Relaxed surfaces of NaLiMn2Fe4P6O24 (P1)

Miller indices refer to the conventional cell with roughly a = 6.5 Å, b = 8.7 Å, c = 8.8 Å, alpha = 92.7°, beta = 106.7°, gamma = 106.3°. A slab's termination, or an adsorbate's site, needn't be the most stable one. Unless it was free, the lattice is the bulk crystal's, which may come from another functional.

A (011) slab with OH added as an adsorbate (Fe16HLi4Mn8Na4O97P24, net moment 1 μB), relaxed in r2SCAN+U with the first 52 atoms held:
154
Lattice="12.7924 0 0 -6.2404 12.4508 0 0 0 25.555" pbc="T T F"
O 4.824 0.992 6.181
O 11.233 1 6.188
O -3.939 10.975 6.542
O 2.499 10.971 6.545
O 4.862 4.175 6.649
O -1.534 4.188 6.653
O 3.16 6.215 6.841
O 9.552 6.223 6.837
O -0.096 6.266 6.779
O 6.299 6.255 6.772
O 1.73 8.277 6.778
O 8.114 8.282 6.782
O 0.945 3.928 7.071
O 7.343 3.923 7.069
O -2.183 8.589 7.066
O 4.225 8.574 7.066
Fe 3.047 4.342 7.238
Fe 9.444 4.347 7.238
Fe -0.117 8.135 7.281
Fe 6.268 8.121 7.28
P -0.34 4.87 7.36
P 6.054 4.86 7.355
P -3.433 7.637 7.4
P 2.971 7.631 7.401
O 0.045 10.298 7.367
O 6.403 10.309 7.381
P 4.303 1.304 7.516
P 10.706 1.313 7.52
O 2.968 2.212 7.514
O 9.368 2.216 7.513
P -5.069 11.104 7.585
P 1.359 11.098 7.58
O 0.836 0.134 7.828
O 7.253 0.128 7.808
Fe -2.449 10.596 7.838
Fe 3.989 10.604 7.839
Fe 0.904 2.006 7.862
Fe 7.303 1.999 7.862
O 3.953 0.04 8.397
O 10.362 0.05 8.405
O -1.029 2.097 8.41
O 5.366 2.08 8.408
O 5.832 4.929 8.85
O -4.258 10.575 8.826
O 2.16 10.578 8.829
O -0.563 4.935 8.854
O -3.553 7.574 8.909
O 2.847 7.572 8.91
O 2.965 4.416 9.163
O 9.361 4.416 9.163
O -0.279 7.946 9.165
O 6.117 7.946 9.165
O 1.177 2.67 9.707
O 7.587 2.653 9.708
O -1.898 9.875 9.655
O 4.498 9.873 9.659
Na -2.236 6.195 10.117
Na 4.161 6.212 10.082
Li 3.49 0.292 10.247
Mn -0.838 3.336 10.239
Mn 5.537 3.305 10.199
P -0.822 8.927 10.226
P 5.567 8.915 10.233
Li 10.01 0.336 10.271
P 2.366 3.513 10.267
P 8.766 3.508 10.259
Mn -4.038 9.018 10.312
Mn 2.375 9.047 10.308
O 3.459 2.49 10.721
O 9.87 2.519 10.75
O 0.337 9.731 10.838
O 6.74 9.72 10.817
O -1.495 8.029 11.288
O 4.895 8.035 11.301
O 1.878 4.396 11.4
O 8.266 4.416 11.369
O 5.232 4.884 11.506
O 2.183 7.322 11.541
O -1.078 4.906 11.615
O 8.609 7.278 11.566
O -3.9 10.316 12.141
O 2.475 10.355 12.147
O -0.84 1.999 12.244
O 5.564 2.001 12.218
O -2.573 12.402 12.21
O 3.82 12.429 12.23
O -5.698 12.379 12.387
O 1.598 2.182 12.731
Fe 0.555 10.531 12.742
Fe 6.944 10.502 12.695
O 0.68 12.428 12.654
Fe 3.642 1.851 12.753
Fe 10.038 1.857 12.804
O 8.003 2.222 12.758
O -1.474 10.209 12.763
O 4.914 10.224 12.755
P -2.78 11.05 12.929
P 3.616 11.065 12.937
P 0.336 1.31 12.996
P 5.014 4.841 12.992
P 1.873 7.472 12.99
P 8.254 7.464 13.005
P 6.711 1.419 13.082
P -1.336 4.86 13.098
Fe -1.446 8.142 13.216
O 0.586 8.335 13.232
O 6.976 8.332 13.165
O 3.78 3.944 13.312
Fe 8.181 4.287 13.314
Fe 4.981 8.104 13.269
O 10.173 4.017 13.363
Fe 1.786 4.238 13.391
O 4.839 6.224 13.611
O 6.225 4.175 13.698
O -1.429 6.26 13.728
O -3.36 8.197 13.735
O 3.032 8.206 13.737
O 1.612 6.163 13.769
O 8.025 6.169 13.814
O -0.187 4.148 13.877
O -3.108 11.13 14.406
O 3.279 11.147 14.407
O 0.055 1.241 14.495
O 3.444 1.526 14.569
O 6.383 1.552 14.587
O 9.835 1.604 14.631
O 6.987 10.517 14.618
O 0.493 10.61 14.668
Li 0.345 7.072 15.134
O 8.262 3.543 15.219
O -1.206 8.752 15.247
O 5.169 8.802 15.232
O 1.979 3.507 15.251
Mn -3.357 9.354 15.442
Mn 3.056 9.394 15.453
Mn -0.325 2.922 15.584
Mn 6.264 3.261 15.604
Li 7.163 6.515 15.676
P 3.058 2.44 15.769
P 9.329 2.476 15.83
P 6.451 9.581 15.766
P -0.001 9.652 15.8
O 7.593 8.521 15.984
O 1.183 8.652 16.032
Na -5.122 12.306 16.068
O 4.398 3.127 16.187
Na 7.039 -0.001 16.272
O 10.592 3.198 16.328
O 6.338 4.913 16.471
O 2.366 1.655 16.836
O 8.524 1.679 16.803
H 5.493 5.004 16.926
O 6.167 10.431 16.948
O -0.403 10.47 16.972

A (011) slab with O added as an adsorbate (Fe16Li4Mn8Na4O97P24), relaxed in r2SCAN+U with the first 52 atoms held:
153
Lattice="12.7924 0 0 -6.2404 12.4508 0 0 0 25.555" pbc="T T F"
O 4.824 0.992 6.181
O 11.233 1 6.188
O -3.939 10.975 6.542
O 2.499 10.971 6.545
O 4.862 4.175 6.649
O -1.534 4.188 6.653
O 3.16 6.215 6.841
O 9.552 6.223 6.837
O -0.096 6.266 6.779
O 6.299 6.255 6.772
O 1.73 8.277 6.778
O 8.114 8.282 6.782
O 0.945 3.928 7.071
O 7.343 3.923 7.069
O -2.183 8.589 7.066
O 4.225 8.574 7.066
Fe 3.047 4.342 7.238
Fe 9.444 4.347 7.238
Fe -0.117 8.135 7.281
Fe 6.268 8.121 7.28
P -0.34 4.87 7.36
P 6.054 4.86 7.355
P -3.433 7.637 7.4
P 2.971 7.631 7.401
O 0.045 10.298 7.367
O 6.403 10.309 7.381
P 4.303 1.304 7.516
P 10.706 1.313 7.52
O 2.968 2.212 7.514
O 9.368 2.216 7.513
P -5.069 11.104 7.585
P 1.359 11.098 7.58
O 0.836 0.134 7.828
O 7.253 0.128 7.808
Fe -2.449 10.596 7.838
Fe 3.989 10.604 7.839
Fe 0.904 2.006 7.862
Fe 7.303 1.999 7.862
O 3.953 0.04 8.397
O 10.362 0.05 8.405
O -1.029 2.097 8.41
O 5.366 2.08 8.408
O 5.832 4.929 8.85
O -4.258 10.575 8.826
O 2.16 10.578 8.829
O -0.563 4.935 8.854
O -3.553 7.574 8.909
O 2.847 7.572 8.91
O 2.965 4.416 9.163
O 9.361 4.416 9.163
O -0.279 7.946 9.165
O 6.117 7.946 9.165
O 1.183 2.665 9.708
O 7.579 2.664 9.708
O -1.905 9.872 9.652
O 4.496 9.875 9.655
Na -2.238 6.186 10.125
Na 4.167 6.188 10.1
Mn -0.838 3.336 10.249
Mn 5.545 3.321 10.233
P -0.832 8.922 10.218
P 5.57 8.924 10.22
Li 3.587 0.408 10.281
Li 9.999 0.388 10.286
P 2.369 3.509 10.268
P 8.764 3.511 10.263
Mn 2.37 9.049 10.291
Mn -4.031 9.051 10.296
O 3.461 2.503 10.747
O 9.863 2.515 10.746
O 0.335 9.727 10.812
O 6.73 9.727 10.823
O -1.503 8.03 11.284
O 4.891 8.025 11.276
O 1.873 4.398 11.395
O 8.275 4.422 11.375
O 2.179 7.313 11.506
O 8.591 7.328 11.525
O -1.037 4.915 11.638
O 5.314 4.903 11.594
O -3.918 10.357 12.142
O 2.486 10.354 12.144
O -0.837 2.032 12.181
O 5.543 2.016 12.203
O 3.656 0.001 12.273
O 0.696 12.415 12.337
O 3.825 12.445 12.281
O -5.707 12.412 12.375
O 7.991 2.21 12.726
O -1.493 10.229 12.734
Fe 0.539 10.55 12.659
Fe 6.932 10.547 12.695
Fe 10.043 1.891 12.839
O 1.595 2.198 12.803
O 4.905 10.22 12.75
Fe 3.644 1.877 12.864
P 1.848 7.468 12.949
P -2.79 11.069 12.939
P 3.61 11.066 12.948
P 0.298 1.339 12.996
P 6.719 1.339 12.967
P 8.251 7.494 12.966
P -1.323 4.847 13.116
P 5.063 4.83 13.079
Fe -1.45 8.138 13.213
Fe 4.943 8.115 13.196
O 0.569 8.331 13.181
O 6.973 8.361 13.183
O 3.781 3.973 13.323
O 10.184 3.995 13.337
Fe 8.154 4.291 13.329
Fe 1.75 4.254 13.367
O 1.587 6.168 13.736
O 4.942 6.235 13.706
O 7.976 6.196 13.746
O -1.443 6.255 13.74
O -3.368 8.205 13.72
O 3.023 8.184 13.695
O -0.192 4.142 13.927
O 6.213 4.136 13.85
O -3.117 11.129 14.414
O 3.281 11.115 14.428
O -0.09 1.267 14.455
O 6.407 1.254 14.451
O 0.514 10.59 14.576
O 6.866 10.594 14.634
O 3.39 1.647 14.739
O 9.727 1.624 14.67
Li 0.339 7.011 15.127
Li 6.718 6.991 15.134
O 8.358 3.731 15.203
O 5.184 8.7 15.192
O -1.21 8.78 15.22
O 2.047 3.722 15.276
Mn 3.068 9.322 15.434
Mn -3.357 9.378 15.444
Mn 6.39 2.9 15.72
P 6.376 9.611 15.748
P 0.023 9.659 15.735
P 9.278 2.584 15.822
P 3.115 2.731 15.81
Mn -0.268 2.923 15.766
O 1.184 8.628 15.961
O 7.566 8.624 15.989
Na 1.126 12.325 16.053
O 4.442 3.293 16.284
Na -5.821 12.362 16.263
O 10.555 3.128 16.437
O 8.25 1.887 16.713
O 5.926 10.394 16.928
O -0.309 10.502 16.908
O 0.967 1.966 17.052
O 2.436 2.097 17.107

A (011) slab with O added as an adsorbate (Fe16Li4Mn8Na4O97P24, net moment 2 μB), relaxed in r2SCAN+U with the first 52 atoms held:
153
Lattice="12.7924 0 0 -6.2404 12.4508 0 0 0 25.555" pbc="T T F"
O 4.824 0.992 6.181
O 11.233 1 6.188
O -3.939 10.975 6.542
O 2.499 10.971 6.545
O 4.862 4.175 6.649
O -1.534 4.188 6.653
O 3.16 6.215 6.841
O 9.552 6.223 6.837
O -0.096 6.266 6.779
O 6.299 6.255 6.772
O 1.73 8.277 6.778
O 8.114 8.282 6.782
O 0.945 3.928 7.071
O 7.343 3.923 7.069
O -2.183 8.589 7.066
O 4.225 8.574 7.066
Fe 3.047 4.342 7.238
Fe 9.444 4.347 7.238
Fe -0.117 8.135 7.281
Fe 6.268 8.121 7.28
P -0.34 4.87 7.36
P 6.054 4.86 7.355
P -3.433 7.637 7.4
P 2.971 7.631 7.401
O 0.045 10.298 7.367
O 6.403 10.309 7.381
P 4.303 1.304 7.516
P 10.706 1.313 7.52
O 2.968 2.212 7.514
O 9.368 2.216 7.513
P -5.069 11.104 7.585
P 1.359 11.098 7.58
O 0.836 0.134 7.828
O 7.253 0.128 7.808
Fe -2.449 10.596 7.838
Fe 3.989 10.604 7.839
Fe 0.904 2.006 7.862
Fe 7.303 1.999 7.862
O 3.953 0.04 8.397
O 10.362 0.05 8.405
O -1.029 2.097 8.41
O 5.366 2.08 8.408
O 5.832 4.929 8.85
O -4.258 10.575 8.826
O 2.16 10.578 8.829
O -0.563 4.935 8.854
O -3.553 7.574 8.909
O 2.847 7.572 8.91
O 2.965 4.416 9.163
O 9.361 4.416 9.163
O -0.279 7.946 9.165
O 6.117 7.946 9.165
O 1.178 2.669 9.707
O 7.585 2.655 9.709
O -1.899 9.874 9.655
O 4.497 9.872 9.659
Na -2.234 6.195 10.115
Na 4.158 6.209 10.087
Li 3.494 0.296 10.249
Mn -0.838 3.335 10.239
Mn 5.537 3.308 10.203
P -0.822 8.927 10.226
P 5.567 8.915 10.232
Li 10.006 0.339 10.271
P 2.367 3.513 10.267
P 8.765 3.509 10.26
Mn -4.036 9.02 10.311
Mn 2.374 9.047 10.307
O 3.461 2.494 10.722
O 9.868 2.518 10.749
O 0.337 9.731 10.836
O 6.74 9.72 10.815
O -1.494 8.029 11.288
O 4.896 8.034 11.3
O 1.879 4.399 11.397
O 8.267 4.415 11.373
O 5.244 4.89 11.519
O 2.185 7.322 11.541
O -1.081 4.906 11.614
O 8.609 7.279 11.563
O -3.899 10.317 12.14
O 2.474 10.354 12.146
O -0.84 2.001 12.237
O 5.563 2.004 12.223
O -2.572 12.403 12.21
O 3.82 12.428 12.228
O -5.697 12.383 12.378
O 0.681 12.429 12.647
O 1.597 2.185 12.724
Fe 0.555 10.532 12.741
Fe 6.944 10.508 12.69
Fe 3.64 1.851 12.756
Fe 10.04 1.857 12.802
O 8.001 2.223 12.763
O -1.473 10.209 12.761
O 4.914 10.223 12.751
P -2.779 11.049 12.928
P 3.616 11.063 12.936
P 0.336 1.312 12.991
P 5.02 4.843 13.004
P 1.874 7.474 12.99
P 8.254 7.466 13.002
P 6.71 1.417 13.083
P -1.336 4.858 13.097
Fe -1.444 8.14 13.217
O 0.588 8.339 13.23
O 6.978 8.335 13.165
O 3.78 3.952 13.316
Fe 8.184 4.285 13.32
Fe 4.98 8.11 13.264
O 10.173 4.015 13.363
Fe 1.785 4.242 13.386
O 4.861 6.227 13.63
O 6.225 4.169 13.717
O -1.431 6.26 13.726
O -3.359 8.196 13.734
O 3.035 8.205 13.736
O 1.611 6.166 13.769
O 8.017 6.171 13.811
O -0.186 4.148 13.873
O -3.106 11.129 14.405
O 3.281 11.143 14.406
O 0.056 1.242 14.488
O 3.433 1.528 14.569
O 6.381 1.545 14.588
O 9.839 1.591 14.625
O 6.98 10.529 14.611
O 0.492 10.613 14.665
Li 0.355 7.068 15.145
O 1.969 3.511 15.245
O 8.283 3.532 15.225
O -1.204 8.753 15.246
O 5.173 8.803 15.231
Mn -3.35 9.354 15.443
Mn 3.06 9.391 15.457
Mn -0.281 2.926 15.596
Mn 6.253 3.247 15.614
Li 7.088 6.593 15.616
P 3.051 2.445 15.77
P 9.352 2.46 15.833
P 6.449 9.596 15.76
P 0 9.654 15.798
O 7.591 8.536 15.979
O 1.185 8.655 16.029
Na -5.147 12.311 16.085
O 4.387 3.13 16.185
O 10.62 3.177 16.322
Na 0.814 12.444 16.282
O 6.505 4.79 16.473
O 2.343 1.663 16.83
O 8.548 1.664 16.807
O 6.162 10.447 16.941
O -0.402 10.471 16.97

A (011) slab with O2H added as an adsorbate (Fe16HLi4Mn8Na4O98P24, net moment 1 μB), relaxed in r2SCAN+U with the first 52 atoms held:
155
Lattice="12.7924 0 0 -6.2404 12.4508 0 0 0 25.555" pbc="T T F"
O 4.824 0.992 6.181
O 11.233 1 6.188
O -3.939 10.975 6.542
O 2.499 10.971 6.545
O 4.862 4.175 6.649
O -1.534 4.188 6.653
O 3.16 6.215 6.841
O 9.552 6.223 6.837
O -0.096 6.266 6.779
O 6.299 6.255 6.772
O 1.73 8.277 6.778
O 8.114 8.282 6.782
O 0.945 3.928 7.071
O 7.343 3.923 7.069
O -2.183 8.589 7.066
O 4.225 8.574 7.066
Fe 3.047 4.342 7.238
Fe 9.444 4.347 7.238
Fe -0.117 8.135 7.281
Fe 6.268 8.121 7.28
P -0.34 4.87 7.36
P 6.054 4.86 7.355
P -3.433 7.637 7.4
P 2.971 7.631 7.401
O 0.045 10.298 7.367
O 6.403 10.309 7.381
P 4.303 1.304 7.516
P 10.706 1.313 7.52
O 2.968 2.212 7.514
O 9.368 2.216 7.513
P -5.069 11.104 7.585
P 1.359 11.098 7.58
O 0.836 0.134 7.828
O 7.253 0.128 7.808
Fe -2.449 10.596 7.838
Fe 3.989 10.604 7.839
Fe 0.904 2.006 7.862
Fe 7.303 1.999 7.862
O 3.953 0.04 8.397
O 10.362 0.05 8.405
O -1.029 2.097 8.41
O 5.366 2.08 8.408
O 5.832 4.929 8.85
O -4.258 10.575 8.826
O 2.16 10.578 8.829
O -0.563 4.935 8.854
O -3.553 7.574 8.909
O 2.847 7.572 8.91
O 2.965 4.416 9.163
O 9.361 4.416 9.163
O -0.279 7.946 9.165
O 6.117 7.946 9.165
O -1.901 9.876 9.649
O 1.186 2.663 9.71
O 7.574 2.66 9.705
O 4.492 9.869 9.66
Na -2.222 6.199 10.099
Na 4.159 6.195 10.115
Mn -0.845 3.329 10.226
Mn 5.536 3.309 10.216
P -0.825 8.929 10.22
P 5.567 8.917 10.23
Li 3.57 0.388 10.291
Li 10.004 0.352 10.287
P 2.378 3.501 10.264
P 8.756 3.513 10.258
Mn -4.034 9.038 10.307
Mn 2.37 9.055 10.296
O 3.465 2.494 10.748
O 9.853 2.513 10.742
O 0.334 9.736 10.824
O 6.73 9.731 10.818
O -1.501 8.035 11.281
O 4.898 8.03 11.297
O 1.891 4.403 11.387
O 8.253 4.425 11.362
O 2.174 7.326 11.513
O 5.26 4.848 11.576
O -1.032 4.925 11.578
O 8.597 7.314 11.556
O -0.835 2.01 12.171
O -3.91 10.35 12.15
O 2.474 10.357 12.159
O 3.65 -0.001 12.304
O 5.531 1.994 12.26
O 3.811 12.446 12.289
O -5.702 12.393 12.37
O 0.704 12.419 12.502
O 7.992 2.226 12.747
O -1.491 10.226 12.748
Fe 0.531 10.536 12.719
Fe 6.933 10.519 12.699
Fe 10.041 1.901 12.807
O 1.597 2.19 12.778
O 4.9 10.23 12.776
Fe 3.634 1.874 12.897
P 0.309 1.322 12.973
P 6.717 1.376 13.05
P 1.856 7.489 12.958
P 8.237 7.493 12.994
P -2.792 11.061 12.959
P 3.604 11.064 12.957
P -1.328 4.847 13.053
P 5.047 4.8 13.068
Fe -1.465 8.132 13.208
Fe 4.98 8.078 13.247
O 0.581 8.361 13.198
O 6.968 8.375 13.161
O 10.188 3.98 13.259
Fe 1.749 4.288 13.328
Fe 8.155 4.314 13.311
O 3.774 3.935 13.372
O -1.467 6.242 13.69
O 1.575 6.187 13.738
O 4.879 6.207 13.653
O -3.376 8.206 13.74
O 3.033 8.192 13.706
O -0.196 4.138 13.849
O 6.224 4.129 13.813
O 7.964 6.199 13.783
O -0.054 1.255 14.448
O -3.114 11.108 14.436
O 3.251 11.122 14.438
O 6.443 1.38 14.548
O 6.92 10.549 14.634
O 9.783 1.635 14.667
O 0.463 10.623 14.655
O 3.327 1.632 14.771
Li 0.32 7.082 15.124
O 1.903 3.728 15.247
O 8.503 3.795 15.184
O -1.195 8.713 15.193
O 5.166 8.75 15.215
Mn -3.333 9.346 15.474
Mn 3.078 9.291 15.46
Li 6.947 6.636 15.6
Mn -0.174 2.915 15.677
Na 1.635 12.406 15.688
P 9.405 2.645 15.8
Mn 6.573 3.016 15.829
P -0.023 9.65 15.782
P 6.411 9.58 15.759
P 2.712 2.532 15.858
O 7.577 8.56 15.995
O 1.184 8.663 16.001
Na -5.577 12.304 16.176
O 10.714 3.17 16.379
O 6.174 4.962 16.511
O 1.684 1.829 16.719
O 8.405 1.976 16.739
O 3.959 3.075 16.651
H 4.15 4.09 16.719
O 4.929 5.377 16.71
O 6.041 10.404 16.941
O -0.495 10.383 16.972

A (011) slab with O2H added as an adsorbate (Fe16HLi4Mn8Na4O98P24, net moment 1 μB), relaxed in r2SCAN+U with the first 52 atoms held:
155
Lattice="12.7924 0 0 -6.2404 12.4508 0 0 0 25.555" pbc="T T F"
O 4.824 0.992 6.181
O 11.233 1 6.188
O -3.939 10.975 6.542
O 2.499 10.971 6.545
O 4.862 4.175 6.649
O -1.534 4.188 6.653
O 3.16 6.215 6.841
O 9.552 6.223 6.837
O -0.096 6.266 6.779
O 6.299 6.255 6.772
O 1.73 8.277 6.778
O 8.114 8.282 6.782
O 0.945 3.928 7.071
O 7.343 3.923 7.069
O -2.183 8.589 7.066
O 4.225 8.574 7.066
Fe 3.047 4.342 7.238
Fe 9.444 4.347 7.238
Fe -0.117 8.135 7.281
Fe 6.268 8.121 7.28
P -0.34 4.87 7.36
P 6.054 4.86 7.355
P -3.433 7.637 7.4
P 2.971 7.631 7.401
O 0.045 10.298 7.367
O 6.403 10.309 7.381
P 4.303 1.304 7.516
P 10.706 1.313 7.52
O 2.968 2.212 7.514
O 9.368 2.216 7.513
P -5.069 11.104 7.585
P 1.359 11.098 7.58
O 0.836 0.134 7.828
O 7.253 0.128 7.808
Fe -2.449 10.596 7.838
Fe 3.989 10.604 7.839
Fe 0.904 2.006 7.862
Fe 7.303 1.999 7.862
O 3.953 0.04 8.397
O 10.362 0.05 8.405
O -1.029 2.097 8.41
O 5.366 2.08 8.408
O 5.832 4.929 8.85
O -4.258 10.575 8.826
O 2.16 10.578 8.829
O -0.563 4.935 8.854
O -3.553 7.574 8.909
O 2.847 7.572 8.91
O 2.965 4.416 9.163
O 9.361 4.416 9.163
O -0.279 7.946 9.165
O 6.117 7.946 9.165
O 1.184 2.665 9.71
O 7.576 2.659 9.706
O -1.901 9.876 9.65
O 4.491 9.868 9.659
Na -2.222 6.198 10.1
Na 4.157 6.196 10.117
Mn -0.847 3.328 10.227
Mn 5.539 3.31 10.216
P -0.825 8.929 10.22
P 5.567 8.917 10.23
Li 3.573 0.379 10.289
Li 9.991 0.357 10.286
P 2.376 3.503 10.263
P 8.757 3.512 10.259
Mn -4.034 9.039 10.307
Mn 2.372 9.055 10.298
O 3.463 2.494 10.746
O 9.854 2.513 10.743
O 0.335 9.736 10.825
O 6.731 9.732 10.816
O -1.5 8.035 11.282
O 4.899 8.032 11.298
O 1.89 4.406 11.386
O 8.253 4.424 11.362
O 2.181 7.326 11.517
O -1.032 4.921 11.582
O 5.261 4.852 11.574
O 8.598 7.313 11.554
O -3.91 10.35 12.149
O -0.838 2.012 12.182
O 5.535 1.997 12.246
O 2.475 10.356 12.16
O -2.588 12.447 12.298
O 3.808 12.447 12.29
O -5.702 12.396 12.371
O 0.704 12.418 12.486
O 7.992 2.224 12.745
Fe 0.532 10.536 12.718
Fe 6.933 10.521 12.694
Fe 10.038 1.9 12.815
O 1.595 2.195 12.771
O -1.491 10.225 12.753
O 4.901 10.231 12.774
Fe 3.636 1.877 12.877
P 0.311 1.325 12.977
P 6.716 1.373 13.039
P 1.86 7.49 12.962
P 8.24 7.495 12.992
P -2.792 11.062 12.959
P 3.605 11.063 12.957
P -1.329 4.846 13.057
P 5.044 4.804 13.065
Fe -1.461 8.13 13.208
O 0.585 8.36 13.2
O 6.969 8.376 13.159
O 10.187 3.981 13.265
Fe 1.75 4.288 13.328
Fe 8.153 4.314 13.313
Fe 4.983 8.08 13.25
O 3.773 3.935 13.365
O -1.467 6.242 13.692
O 1.581 6.187 13.742
O 4.871 6.208 13.652
O -3.373 8.208 13.737
O 3.036 8.194 13.711
O 6.221 4.131 13.812
O 7.967 6.202 13.782
O -0.195 4.14 13.855
O -3.118 11.112 14.435
O 3.254 11.122 14.439
O -0.041 1.255 14.455
O 6.435 1.368 14.536
O 6.924 10.552 14.624
O 3.327 1.615 14.746
O 9.771 1.64 14.673
O 0.464 10.628 14.654
Li 0.332 7.085 15.133
O 1.908 3.714 15.246
O 8.486 3.802 15.187
O -1.189 8.712 15.192
O 5.175 8.754 15.219
Mn -3.314 9.345 15.475
Mn 3.085 9.294 15.466
Li 6.992 6.658 15.6
Mn -0.178 2.913 15.679
Na 1.649 12.417 15.679
P 2.737 2.521 15.841
P 9.391 2.654 15.805
Mn 6.53 3.01 15.818
P 6.422 9.587 15.755
P -0.022 9.656 15.781
O 7.59 8.567 15.988
O 1.187 8.673 16.006
Na -5.515 12.292 16.15
O 10.705 3.177 16.377
O 6.122 5.036 16.485
O 4.02 3.065 16.58
O 1.735 1.819 16.729
O 8.391 1.986 16.744
H 4.176 4.085 16.744
O 4.882 5.37 16.82
O 6.064 10.415 16.938
O -0.506 10.388 16.966

A (011) slab with O2H added as an adsorbate (Fe16HLi4Mn8Na4O98P24, net moment 1 μB), relaxed in r2SCAN+U with the first 52 atoms held:
155
Lattice="12.7924 0 0 -6.2404 12.4508 0 0 0 25.555" pbc="T T F"
O 4.824 0.992 6.181
O 11.233 1 6.188
O -3.939 10.975 6.542
O 2.499 10.971 6.545
O 4.862 4.175 6.649
O -1.534 4.188 6.653
O 3.16 6.215 6.841
O 9.552 6.223 6.837
O -0.096 6.266 6.779
O 6.299 6.255 6.772
O 1.73 8.277 6.778
O 8.114 8.282 6.782
O 0.945 3.928 7.071
O 7.343 3.923 7.069
O -2.183 8.589 7.066
O 4.225 8.574 7.066
Fe 3.047 4.342 7.238
Fe 9.444 4.347 7.238
Fe -0.117 8.135 7.281
Fe 6.268 8.121 7.28
P -0.34 4.87 7.36
P 6.054 4.86 7.355
P -3.433 7.637 7.4
P 2.971 7.631 7.401
O 0.045 10.298 7.367
O 6.403 10.309 7.381
P 4.303 1.304 7.516
P 10.706 1.313 7.52
O 2.968 2.212 7.514
O 9.368 2.216 7.513
P -5.069 11.104 7.585
P 1.359 11.098 7.58
O 0.836 0.134 7.828
O 7.253 0.128 7.808
Fe -2.449 10.596 7.838
Fe 3.989 10.604 7.839
Fe 0.904 2.006 7.862
Fe 7.303 1.999 7.862
O 3.953 0.04 8.397
O 10.362 0.05 8.405
O -1.029 2.097 8.41
O 5.366 2.08 8.408
O 5.832 4.929 8.85
O -4.258 10.575 8.826
O 2.16 10.578 8.829
O -0.563 4.935 8.854
O -3.553 7.574 8.909
O 2.847 7.572 8.91
O 2.965 4.416 9.163
O 9.361 4.416 9.163
O -0.279 7.946 9.165
O 6.117 7.946 9.165
O 1.179 2.668 9.707
O 7.587 2.654 9.709
O -1.899 9.875 9.653
O 4.499 9.875 9.656
Na -2.236 6.196 10.113
Na 4.167 6.208 10.09
Mn -0.838 3.336 10.239
Mn 5.54 3.303 10.202
P -0.823 8.927 10.224
P 5.567 8.918 10.231
Li 3.495 0.304 10.252
Li 9.986 0.336 10.267
P 2.367 3.512 10.266
P 8.765 3.51 10.261
Mn -4.037 9.02 10.313
Mn 2.375 9.046 10.305
O 3.461 2.496 10.727
O 9.87 2.52 10.75
O 0.337 9.73 10.833
O 6.74 9.722 10.815
O -1.5 8.032 11.286
O 4.892 8.039 11.298
O 1.874 4.4 11.394
O 8.265 4.414 11.375
O 5.257 4.873 11.524
O 2.181 7.323 11.539
O -1.079 4.914 11.61
O 8.603 7.281 11.568
O -3.9 10.325 12.141
O 2.477 10.353 12.14
O -0.834 2.006 12.239
O 5.564 2.01 12.229
O -2.573 12.414 12.22
O 3.817 12.431 12.225
O -5.695 12.386 12.38
O 0.686 12.425 12.599
O 1.603 2.187 12.734
Fe 0.554 10.531 12.731
Fe 6.944 10.511 12.692
Fe 3.644 1.859 12.771
Fe 10.043 1.861 12.797
O 8.002 2.222 12.76
O -1.477 10.214 12.757
O 4.914 10.23 12.752
P -2.78 11.056 12.931
P 3.613 11.067 12.933
P 0.339 1.315 12.995
P 5.016 4.845 13.007
P 1.869 7.478 12.987
P 8.246 7.467 13.007
P 6.716 1.403 13.07
P -1.338 4.865 13.092
Fe -1.453 8.148 13.214
O 0.581 8.34 13.226
O 6.973 8.342 13.166
O 3.773 3.957 13.316
Fe 8.182 4.289 13.325
Fe 4.976 8.117 13.263
O 10.173 4.022 13.356
Fe 1.776 4.25 13.375
O 4.84 6.238 13.6
O -1.431 6.266 13.725
O -3.366 8.199 13.736
O 3.028 8.211 13.734
O 6.213 4.188 13.753
O 1.607 6.17 13.768
O 8.008 6.174 13.815
O -0.189 4.153 13.868
O -3.105 11.135 14.407
O 3.272 11.147 14.402
O 0.058 1.245 14.492
O 6.394 1.497 14.575
O 3.449 1.559 14.598
O 9.854 1.596 14.622
O 6.984 10.535 14.614
O 0.489 10.616 14.655
Li 0.329 7.076 15.125
O 8.301 3.542 15.217
O -1.209 8.761 15.244
O 5.164 8.82 15.226
O 1.946 3.531 15.251
Mn -3.366 9.36 15.442
Mn 3.058 9.39 15.454
Mn -0.276 2.933 15.595
Mn 6.291 3.207 15.606
Li 7.047 6.567 15.672
P 3.021 2.467 15.786
P 9.361 2.471 15.823
P 6.442 9.602 15.761
P -0.002 9.659 15.791
O 7.58 8.54 15.986
O 1.18 8.655 16.02
Na -5.187 12.317 16.114
O 4.345 3.187 16.216
O 10.629 3.18 16.324
Na 0.862 12.428 16.258
O 6.468 4.811 16.61
O 5.272 5.576 16.664
O 2.308 1.682 16.839
O 8.545 1.68 16.794
H 4.601 4.869 16.813
O 6.155 10.459 16.939
O -0.391 10.48 16.965
